Relaxed crystal structures

BeHfTe (Cmcm), relaxed in r2SCAN:
{"group": "Cmcm", "cell": {"a": 3.691, "b": 18.286, "c": 3.688}, "sites": [["Be", "4c", 0, 0.0274, 0.25], ["Hf", "4c", 0, 0.4266, 0.25], ["Te", "4c", 0, 0.1578, 0.25]]}

BeHfTe (P4/nmm), relaxed in r2SCAN:
{"group": "P4/nmm", "origin": 2, "cell": {"a": 3.612, "c": 10.167}, "sites": [["Be", "2a", 0.75, 0.25, 0], ["Hf", "2c", 0.25, 0.25, 0.2071], ["Te", "2c", 0.25, 0.25, 0.6599]]}

ZnHfTe (P4/nmm), relaxed in r2SCAN:
{"group": "P4/nmm", "origin": 2, "cell": {"a": 3.649, "c": 10.646}, "sites": [["Zn", "2a", 0.75, 0.25, 0], ["Hf", "2c", 0.25, 0.25, 0.2205], ["Te", "2c", 0.25, 0.25, 0.6531]]}
